Relaxed structures: amorphous Si0.8Sc0.2O1.38N0.35 on 4H-SiC

The learned potential PET-MAD made the insulator by melting and quenching. DFT then relaxed each cell, the stacks only partly.

A cell of the glass alone (N15O61Sc9Si35), relaxed in r2SCAN:
120
Lattice="11.9698 -0.1293 0.119 -0.1293 11.8031 0.1548 0.119 0.1548 11.8803" pbc="T T T"
O 4.689 3.378 0.114
Si 9.346 5.939 0.213
Si 1.567 8.374 0.418
Si 1.309 11.365 0.454
Sc 7.972 9.215 0.712
O 0.934 6.907 0.764
N 0.645 9.798 0.834
Si 1.739 5.424 0.898
O 9.801 9.829 0.996
O 2.958 8.476 1.251
Si 5.575 11.405 1.26
O 5.638 1.22 1.372
Si 5.018 2.73 1.556
O 3.173 5.885 1.596
N 2.011 0.318 1.791
O 9.692 5.908 1.758
Si 11.13 9.812 1.834
O 1.16 4.312 1.931
N 6.843 10.526 1.899
O 4.211 10.752 1.916
O 7.837 7.748 2.134
O 6.084 3.721 2.297
Si 3.444 7.328 2.299
O 3.719 2.679 2.495
O 5.053 7.507 2.459
O 11.234 8.511 2.83
Si 3.033 11.147 2.893
N 11.178 11.195 2.948
Sc 1.971 3.04 3.148
Si 6.536 7.479 3.056
Sc 9.805 7.179 3.216
Si 0.757 11.772 3.239
O 9.584 1.423 3.449
Si 7.156 10.278 3.513
O 2.575 7.552 3.644
O 1.698 10.362 3.595
O 8.242 3.805 3.682
Si 6.701 4.315 3.651
O 6.68 5.979 3.77
O 8.721 10.597 3.808
Si 9.899 11.692 4.029
O 10.81 3.724 4.094
Sc 0.776 8.288 4.057
O 1.101 1.188 4.163
Si 9.44 2.848 4.206
O 11.49 6.382 4.227
N 6.714 8.73 4.234
O 3.689 11.551 4.346
O 6.367 11.275 4.491
O 1.248 4.612 4.713
Si 11.616 4.918 4.845
O 9.206 7.972 4.976
O 5.435 1.5 5.053
N 5.894 3.951 5.117
Si 5.035 11.704 5.222
N 3.006 2.946 5.387
Si 7.778 8.355 5.519
O 0.025 9.358 5.526
Si 4.677 2.847 5.555
O 9.046 2.487 5.746
N 10.385 11.664 5.659
Si 2.405 4.463 5.906
O 3.505 5.593 6.011
Sc 5.481 5.814 6.081
Sc 1.432 1.475 6.208
O 11.19 4.901 6.413
O 7.216 7.011 6.357
Si 11.297 10.44 6.374
Sc 7.187 2.345 6.53
N 5.078 11.084 6.832
O 7.75 0.336 6.852
O 11.723 2.344 6.854
N 7.415 9.307 6.986
O 0.554 11.508 7.111
Sc 9.884 1.123 7.191
O 5.096 2.629 7.173
O 1.542 4.245 7.312
Si 6.762 10.831 7.431
Si 11.819 3.876 7.511
O 3.143 1.028 7.571
O 5.998 4.985 7.756
Si 6.921 7.877 7.792
O 10.602 10.128 7.854
O 5.318 7.408 7.992
Si 4.022 11.512 8.128
O 8.255 2.5 8.151
Si 4.208 2.114 8.48
Si 11.639 11.073 8.719
O 3.234 10.276 8.795
Si 5.893 6.084 8.917
N 10.984 0.616 9.146
N 4.988 0.723 9.093
N 11.482 4.096 9.08
N 7.418 6.944 9.139
O 6.634 10.687 9.067
N 3.745 3.375 9.428
O 0.697 10.4 9.511
O 1.338 2.01 9.643
Si 7.808 2.591 9.712
Sc 1.7 3.931 9.696
O 6.389 3.312 9.922
Si 6.301 0.067 9.961
Si 2.195 10.132 10.044
O 7.555 1.063 10.229
O 5.142 5.577 10.242
Si 11.918 1.366 10.406
O 8.969 3.408 10.407
Si 4.975 3.939 10.447
Si 10.534 3.851 10.437
O 2.137 8.671 10.722
Si 7.803 7.234 10.782
O 11.225 2.601 11.213
O 2.565 11.24 11.192
O 1.991 4.969 11.302
O 10.549 5.184 11.334
O 9.364 7.601 11.32
O 6.93 8.462 11.296
O 5.715 11.276 11.534
O 0.326 0.531 11.56
O 7.883 5.801 11.62

A cell of the glass alone (N15O61Sc9Si35), relaxed in r2SCAN:
120
Lattice="11.909 -0.0679 -0.1437 -0.0679 11.7192 -0.1334 -0.1437 -0.1334 12.0157" pbc="T T T"
Si 9.848 9.077 0.228
O 8.581 1.117 0.296
O 10.887 0.084 0.4
O 1.629 2.924 0.477
N 7.536 5.579 0.465
O 4.318 3.938 0.649
O 9.388 7.595 0.68
Sc 0.696 11.002 0.72
N 2.499 6.588 0.754
O 11.364 9.245 0.782
Sc 0.827 7.583 0.941
O 6.919 8.315 0.873
N 8.753 10.23 0.913
Si 4.49 2.348 1.049
Si 7.918 7.033 1.139
Si 9.475 0.108 1.2
Si 7.133 9.838 1.291
O 6.052 2.362 1.491
O 10.786 2.775 1.456
Sc 5.987 4.794 1.637
O 1.841 9.379 1.626
O 1.161 0.829 1.991
Si 1.839 2.279 2.013
O 5.024 6.407 1.977
N 6.062 10.779 1.97
Si 3.465 6.58 2.168
O 3.436 2.14 2.287
O 8.396 2.744 2.525
O 0.287 6.091 2.461
O 7.907 6.762 2.728
N 9.853 0.624 2.819
Si 9.934 2.383 2.762
Si 6.852 2.465 2.93
O 2.878 5.227 2.957
O 1.162 3.359 3.071
Si 2.098 9.042 3.173
Si 1.351 4.941 3.317
N 3.193 7.805 3.427
N 6.383 3.95 3.514
Si 5.84 11.364 3.506
O 0.491 8.371 3.671
O 6.509 1.154 3.795
Si 11.682 6.739 3.781
O 4.262 11.384 4.006
Si 8.531 6.815 4.189
O 10.378 2.954 4.262
N 10.178 7.131 4.26
O 5.704 8.005 4.346
N 1.801 10.304 4.324
O 10.7 10.29 4.272
Si 10.209 0.131 4.403
O 6.649 10.491 4.62
N 0.761 5.664 4.747
O 8.123 8.333 4.814
Si 0.279 9.708 4.811
Si 4.182 7.794 4.909
Si 7.022 4.239 5.031
O 11.495 0.904 5.106
O 7.965 5.592 5.066
Si 3.308 10.73 5.138
Si 6.651 8.997 5.21
O 8.933 0.426 5.398
O 3.86 9.269 5.547
O 7.933 2.978 5.614
Si 11.047 2.383 5.681
Sc 9.876 8.6 5.875
O 5.762 4.386 6.014
N 4.165 6.773 6.212
O -0.063 9.035 6.192
O 0.287 3.498 6.277
Si 0.457 5.149 6.337
Si 8.465 1.674 6.428
O 3.169 11.55 6.505
O 10.996 5.855 6.572
O 6.529 9.004 6.786
Si 4.918 5.45 6.858
N 10.047 2.047 7.119
O 9.202 7.48 7.295
O 7.291 1.214 7.438
O 1.447 5.424 7.536
O 3.982 4.516 7.844
O 6.052 6.098 7.88
Si 10.448 6.664 7.852
Sc 5.14 8.22 7.922
Si 3.556 11.163 8.085
O 3.859 9.622 8.314
O 11.349 7.897 8.503
O 4.992 0.311 8.561
O 11.414 -0.028 8.677
Si 6.257 1.293 8.713
Si 10.793 1.562 8.683
O 5.618 2.767 8.942
Sc 1.439 4.003 8.854
O 10.481 5.558 9.023
O 0.268 2.469 9.069
N 2.34 -0.022 9.188
Si 4.502 3.898 9.269
Si 6.299 6.181 9.511
Si 0.738 11.305 9.572
O 5.907 7.702 9.746
O 7.801 5.641 9.862
O 7.201 0.953 9.992
N 3.048 3.45 10.029
Si 11.279 8.499 9.975
N 9.934 1.738 10.144
O 5.223 5.088 10.131
O 0.462 9.774 10.259
Si 11.118 5.527 10.495
Sc 2.637 1.48 10.623
O 9.858 8.986 10.596
O 0.613 4.802 10.681
Si 8.379 1.707 10.826
O 11.624 7.111 10.922
O 7.899 3.241 11.067
O 0.86 0.445 11.167
Si 8.253 4.807 11.203
O 9.919 4.964 11.405
Sc 11.33 1.87 11.777
Sc 2.49 4.556 11.823
O 4.038 1.181 11.894

A cell of the glass alone (N15O61Sc9Si35), relaxed in r2SCAN:
120
Lattice="11.8825 -0.0673 -0.1166 -0.0673 11.5985 0.1391 -0.1166 0.1391 12.0899" pbc="T T T"
Sc 6.339 3.334 0.113
O 7.387 5.183 0.303
N 3.215 0.546 0.516
Si 2.147 2.073 0.685
O 10.298 2.021 0.802
Sc 5.829 6.44 0.788
N 0.808 0.944 0.896
Si 1.721 11.197 0.938
O 3.24 8.225 1
Si 10.325 3.705 1.078
Si 9.327 10.296 1.423
O 7.028 7.694 1.642
O 9.502 8.656 1.653
Si 11.312 0.986 1.804
N 11.726 4.308 1.752
Sc 1.711 5.309 1.808
O 6.087 2.916 2.004
N 2.153 3.144 2.037
O 10.628 11.082 2.015
O 9.064 3.884 2.103
O 1.871 10.19 2.206
Si 2.513 8.718 2.334
O 8.048 10.759 2.335
O 4.866 6.071 2.443
Si 8.319 7.871 2.515
O 1.421 7.583 2.702
Si 0.605 3.132 2.874
O 8.976 6.383 3.134
N 11.58 1.778 3.194
Si 8.786 4.728 3.424
Si 6.139 3.198 3.564
O 3.57 8.723 3.581
O 5.891 10.016 3.59
Si 7.515 10.224 3.79
O 7.303 4.337 3.921
Si 4.404 5.578 3.86
O 2.76 5.63 4.008
N 8.331 8.715 4.016
O 4.715 3.945 4.087
O 0.796 4.008 4.334
O 6.27 1.875 4.458
O 11.625 6.238 4.51
Si 4.675 9.522 4.504
O 9.885 4.376 4.608
Sc 10.044 7.71 4.564
Sc 1.493 7.359 4.687
Si 11.447 4.701 4.967
O 7.695 11.315 4.97
O 4.98 6.231 5.213
Sc 2.811 3.79 5.27
O 11.729 8.606 5.285
O 3.854 10.682 5.276
Si 7 0.952 5.609
O 5.283 8.629 5.729
O 1.835 2.365 5.998
O 2.85 7.806 6.056
Si 4.431 7.34 6.273
O 5.787 0.272 6.492
N 8.018 1.842 6.548
O 11.747 4.574 6.556
O 10.027 7.239 6.628
Si 4.281 11.16 6.776
O 3.425 4.513 6.948
Si 11.414 8.326 6.863
Si 8.835 3.055 7.116
N 8.346 4.699 7.239
N 3.044 0.445 7.296
Si 1.891 1.66 7.408
O 10.73 9.636 7.47
Si 9.253 6.152 7.647
O 0.734 7.762 7.763
O 0.411 1.122 7.87
N 4.298 6.913 7.905
N 10.289 2.859 7.975
Si 11.307 4.276 8.121
Si 4.148 5.243 8.202
N 4.216 10.017 8.187
O 5.717 4.723 8.347
Sc 2.665 8.166 8.257
N 7.878 6.816 8.415
Si 7.23 5.186 8.516
Si 10.995 1.39 8.649
O 10.476 5.61 8.572
O 2.429 2.5 8.697
Si 3.062 11.127 8.834
O 9.954 11.626 8.92
Si 10.222 10.018 8.957
O 1.606 10.473 9.117
O 0.62 4.18 9.282
O 8.897 9.177 9.274
O 6.809 0.306 9.359
N 3.248 4.909 9.683
Si 8.006 7.91 9.747
Si 2.079 3.612 9.792
Sc 5.756 10.217 9.78
O 3.722 0.31 9.975
O 7.75 4.647 9.985
O 11.325 9.489 10.024
O 11.161 1.709 10.202
O 6.608 8.521 10.217
N 2.084 8.278 10.361
Si 1.034 9.599 10.389
Si 6.462 1.254 10.61
O 5.394 2.441 10.706
O 8.713 6.98 10.914
Sc 9.559 1.104 11.204
Si 3.561 5.561 11.231
O 4.307 7.116 11.243
O 7.749 1.95 11.341
O 2.068 2.997 11.311
Si 8.439 5.418 11.271
O 4.146 9.849 11.378
Si 3.302 8.416 11.484
Si 4.066 11.551 11.65
O 5.688 11.661 11.727
O 9.727 4.574 11.773
O 1.259 10.362 11.788
O 4.748 4.84 12.047
O 9.09 10.897 11.985
O 2.243 5.74 12.125

A cell of the glass alone (N15O61Sc9Si35), relaxed in r2SCAN:
120
Lattice="11.8153 -0.05 0.1027 -0.05 12.0084 0.2265 0.1027 0.2265 11.6694" pbc="T T T"
Si 2.523 0.269 0.154
Si 10.095 4.739 0.259
N 3.523 10.914 0.416
N 5.913 2.701 0.466
Si 7.798 6.678 0.507
O 3.337 1.625 0.569
O 1.14 6.164 0.589
Sc 0.352 8.515 0.682
N 6.486 5.66 0.825
O 9.15 5.868 0.923
O 10.589 11.854 1.248
Si 4.775 1.836 1.318
O 5.46 0.265 1.389
O 11.182 4.415 1.438
N 7.579 8.143 1.435
Si 8.875 9.3 1.408
O 4.662 8.848 1.483
O 1.952 8.989 1.636
O 1.403 12.024 1.558
Si 3.341 9.774 1.713
O 10.4 8.78 1.75
Si 0.641 5.279 1.915
Si 11.792 0.242 2.06
Si 6.025 8.36 2.224
O 11.645 1.824 2.336
O 4.379 4.715 2.345
Si 5.835 5.482 2.402
N 1.636 4.13 2.693
O 8.653 10.342 2.687
O 4.488 1.892 2.917
O 0.345 6.514 2.911
O 5.592 6.999 2.936
O 3.454 10.628 3.134
Si 0.643 2.775 3.338
O 6.231 9.551 3.345
Si 3.153 4.634 3.413
O 6.682 4.803 3.626
O 11.776 11.259 3.591
Sc 5.115 11.763 3.727
N 1.734 1.669 4.022
O 2.992 6.115 4.021
Si 7.613 10.183 3.963
Si 3.366 1.99 4.208
Sc 10.453 9.669 4.154
O 11.208 3.415 4.267
Sc 1.954 11.532 4.363
Si 0.143 6.936 4.479
O 10.58 7.717 4.535
N 7.026 11.641 4.52
O 3.552 3.562 4.592
O 3.891 0.571 4.836
N 9.061 5.425 4.934
O 8.557 9.257 4.896
Si 7.356 5.314 5.042
N 1.409 7.949 5.073
Si 10.439 4.514 5.224
Si 2.954 7.182 5.232
O 4.325 8.076 5.335
O 11.664 5.588 5.527
N 6.981 6.953 5.499
O 8.79 1.337 5.58
Si 7.624 0.188 5.771
Sc 8.964 7.332 5.888
O 11.262 9.71 5.943
O 1.953 10.468 5.958
Si 5.747 7.874 6.198
Si 0.929 9.251 6.18
O 6.979 4.314 6.304
O 10.049 3.587 6.553
O 2.911 6.323 6.611
O 6.472 0.846 6.691
Si 9.681 2.021 6.722
O 11.033 1.119 6.775
O 6.197 9.366 6.784
O 8.243 10.959 6.877
O 5.28 7.08 7.55
O 1.923 1.351 7.627
O 1.016 8.576 7.679
Si 0.329 0.928 7.773
Si 7.39 9.897 7.826
Si 3.843 6.497 7.906
Sc 7.816 4.318 7.994
O 8.944 6.105 7.984
O 8.83 2.103 8.148
O 8.035 8.395 8.197
Sc 6.892 0.89 8.539
O 3.987 5.046 8.584
O 0.345 11.426 8.56
O 3.146 7.537 8.944
O 0.179 2.129 8.995
Si 8.01 6.944 9.047
Si 1.855 8.483 9.035
Si 1.841 1.857 9.205
N 7.226 10.873 9.208
O 6.907 5.715 9.287
O 2.858 2.975 9.629
O 6.688 2.974 9.564
O 2.261 9.937 9.577
O 1.654 5.218 9.839
Si 3.13 4.544 9.861
Si 1.131 11.055 9.961
O 10.444 0.292 10.108
Sc 9.649 2.006 10.13
O 0.913 7.784 10.226
N 1.944 0.533 10.27
O 5.381 0.814 10.448
O 8.232 7.366 10.611
N 7.906 0.911 10.684
Si 0.771 6.222 10.688
O 11.049 5.756 10.752
Si 7.736 11.145 10.81
Si 6.588 1.977 10.892
Sc 5.919 4.737 10.938
O 3.986 4.855 11.145
N 0.139 10.365 11.141
O 9.54 3.687 11.23
Si 10.561 11.236 11.511
N 9.065 10.385 11.601
O 6.442 10.648 11.731
Si 5.21 11.65 11.858

A cell of the glass alone (N15O61Sc9Si35), relaxed in r2SCAN:
120
Lattice="11.9835 -0.0881 0.1053 -0.0881 12.4554 -0.0779 0.1053 -0.0779 11.9083" pbc="T T T"
O 7.88 3.058 0.097
O 0.714 4.397 0.119
Si 7.597 11.192 0.296
N 8.934 10.008 0.38
O 10.882 0.027 0.453
O 0.715 7.771 0.622
N 1.491 1.624 0.72
Si 6.948 4.207 0.7
O 8.06 0.223 0.781
O 10.513 6.286 0.767
N 7.872 5.658 0.973
Sc 2.099 5.934 0.986
Sc 9.144 1.716 1.183
Si 0.796 3.134 1.151
O 5.443 6.727 1.207
O 6.365 10.671 1.239
Si 11.45 7.2 1.707
O 11.323 2.492 1.852
Si 6.899 6.778 1.898
Si 8.978 9.177 1.904
Sc 11.832 0.592 1.999
N 7.484 8.334 1.971
O 6.374 3.679 2.148
O 1.559 4.053 2.362
N 10.54 8.481 2.394
O 3.143 6.369 2.528
O 0.348 6.37 2.604
Si 6.73 9.805 2.567
N 8.338 10.307 3.029
N 9.728 0.404 3.249
O 8.591 2.646 3.186
O 6.787 6.333 3.434
Si 6.998 3.081 3.503
Si 0.969 5.11 3.505
O 5.515 9.889 3.614
Si 9.267 11.392 3.886
Si 10.917 9.027 4.005
O 10.745 10.652 4.047
O 6.134 1.818 4.067
Si 3.45 6.276 4.117
O 11.669 4.387 4.247
Si 9.504 1.674 4.345
O 4.682 5.265 4.541
O 0.38 8.863 4.543
O 2.047 5.532 4.606
Si 6.249 5.594 4.745
N 7.054 4.106 4.848
O 3.812 7.622 4.872
O 9.804 8.278 4.932
O 6.074 12.027 4.978
N 11.023 1.881 5.099
Si 5.389 10.539 5.129
Si 6.612 1.071 5.442
O 8.585 11.485 5.387
Si 11.147 3.531 5.497
O 9.626 4.102 5.569
N 8.257 1.782 5.717
O 6.596 9.735 5.927
Si 8.182 3.578 6.003
N 4.003 10.425 6.014
O 6.761 6.429 6.051
Si 0.761 9.3 6.115
Sc 0.207 0.349 6.168
N 1.229 10.949 6.285
Si 9.785 8.273 6.541
Si 7.813 10.597 6.511
O 1.745 8.243 6.739
Sc 3.683 8.339 6.681
O 11.963 3.906 6.815
O 6.025 1.223 6.96
O 11.237 8.886 7.048
Si 2.809 11.094 6.999
O 10.541 11.944 7.045
O 9.227 6.855 7.064
O 8.851 9.489 7.096
Si 7.774 6.089 7.274
O 7.889 4.439 7.382
O 0.604 1.615 7.5
O 3.163 0.131 7.754
Sc 9.434 0.907 7.912
N 7.418 11.495 7.98
Si 11.866 2.89 8.117
O 4.73 7.47 8.09
Si 6.543 0.568 8.378
O 2.903 10.147 8.395
N 10.201 2.632 8.497
Sc 10.761 10.627 8.484
O 7.198 6.61 8.661
O 7.688 1.545 8.989
Si 5.941 7.569 9.086
O 6.52 9.105 9.114
O 0.62 3.769 9.195
O 0.457 10.754 9.195
Si 3.604 0.437 9.314
O 5.246 0.356 9.31
Si 7.499 10.338 9.327
O 9.052 9.684 9.602
O 10.057 12.26 9.613
Si 1.958 10.499 9.7
O 3.033 1.808 10.039
Sc 8.872 3.028 9.989
O 0.539 6.786 10.129
O 0.462 1.024 10.281
N 2.616 11.926 10.398
Sc 11.821 4.885 10.494
O 5.637 7.1 10.592
O 9.656 4.912 10.688
O 1.844 9.168 10.654
O 7.168 11.136 10.667
Si 10.943 0.616 10.844
Si 0.619 8.157 10.919
O 11.166 8.862 10.944
Si 1.928 1.008 11.008
Si 9.554 8.967 11.005
O 8.954 7.464 11.122
O 10.111 1.974 11.208
O 5.86 4.564 11.592
O 3.531 5.835 11.559
Si 5.106 6.036 11.672
Si 9.227 6.011 11.814

A cell of the glass alone (N15O61Sc9Si35), relaxed in r2SCAN:
120
Lattice="11.7071 0.0362 -0.0594 0.0362 11.9436 0.3332 -0.0594 0.3332 11.7433" pbc="T T T"
Sc 11.089 5.479 0.134
O 0.867 6.618 0.234
O 7.214 6.129 0.27
O 6.705 8.694 0.319
O 4.427 10.62 0.343
O 7.086 0.35 0.432
O 11.49 10.945 0.417
O 9.143 4.347 0.483
O 3.009 4.082 0.599
O 6.636 3.033 0.748
Si 4.88 3.487 0.815
O 10.463 8.572 0.869
N 2.282 8.712 0.862
N 4.63 1.726 0.987
O 0.41 3.804 1.007
Si 6.302 1.489 1.221
Si 7.03 7.394 1.202
Si 3.217 10.129 1.245
O 11.504 1.202 1.445
N 2.316 11.594 1.59
Si 1.843 3.624 1.726
Si 0.581 11.634 1.698
Si 3.319 0.94 1.828
O 2.228 2.085 1.934
N 10.212 6.047 2.038
Si 9.213 4.646 2.133
Si 9.927 7.673 2.098
O 8.303 7.923 2.11
N 4.897 4.465 2.199
O 6.037 6.896 2.399
Si 2.366 8.178 2.528
N 9.741 3.148 2.661
O 6.629 1.218 2.826
O 3.491 9.455 2.792
Si 10.904 1.975 2.862
N 3.225 6.845 2.886
Si 6.114 5.327 3.012
O 0.184 10.877 3.108
N 7.763 4.831 3.244
Si 3.631 5.283 3.236
O 4.097 0.53 3.254
N 2.205 4.305 3.264
O 10.233 8.668 3.42
O 1.071 8.469 3.489
O 9.972 0.811 3.588
Sc 8.402 2.088 3.81
O 6.261 9.23 3.777
Si 11.588 9.508 3.865
Si 5.489 0.843 4.026
N 0.425 2.213 4.018
Sc 4.75 8.084 3.954
Sc 8.021 8.769 4.104
N 5.027 5.541 4.398
Si 1.337 3.523 4.586
Sc 0.131 0.258 4.945
O 5.605 2.195 4.917
Si 8.218 5.442 4.88
O 8.075 7.019 4.899
O 9.675 4.901 5.25
O 11.311 10.111 5.333
O 6.166 11.657 5.277
O 0.514 4.685 5.435
O 2.435 2.956 5.625
O 8.241 10.064 5.615
O 8.647 2.165 5.674
O 3.914 8.232 5.723
O 7.127 4.807 5.896
O 1.688 0.437 6.026
Si 5.551 5.178 6.01
Si 10.884 4.545 6.267
Si 7.017 10.834 6.41
O 10.558 0.433 6.472
Si 5.251 2.351 6.53
Si 2.446 1.691 6.657
O 4.871 3.901 6.726
O 4.03 1.366 6.824
Si 9.777 1.84 6.768
O 10.883 3.008 6.766
Sc 9.769 10.469 6.875
O 5.321 6.422 6.993
Si 4.144 7.537 7.123
O 5.966 9.853 7.141
O 6.422 1.941 7.549
O 10.661 5.409 7.631
N 7.963 11.588 7.565
O 2.787 6.859 7.842
O 9.885 8.818 7.912
Si 7.621 1.014 8.121
O 1.859 2.167 8.083
O 9.036 1.827 8.224
N 4.432 8.432 8.599
Si 5.267 9.892 8.614
O 4.37 11.175 8.938
Si 10.074 5.375 9.143
Si 3.054 7.663 9.245
O 8.508 5.08 9.379
Si 9.924 8.417 9.441
Si 2.247 2.454 9.626
O 7.165 0.798 9.719
O 2.586 4.09 9.756
O 10.434 6.885 9.797
O 6.429 10.11 9.793
O 1.898 8.613 9.922
O 3.569 1.645 10.058
O 10.921 4.467 10.204
O 8.453 8.441 10.171
O 10.834 9.54 10.213
Sc 4.849 12.131 10.523
O 0.967 2.106 10.555
N 3.159 6.707 10.697
Si 3.332 5.038 10.805
Si 7.546 9.603 10.828
Si 8.203 0.534 11.012
O 4.922 4.543 11.048
Sc 7.493 4.834 11.047
O 9.356 1.604 11.151
Sc 11.048 2.723 11.3
Si 1.964 7.865 11.396
N 8.721 10.815 11.358
Si 10.354 10.193 11.612
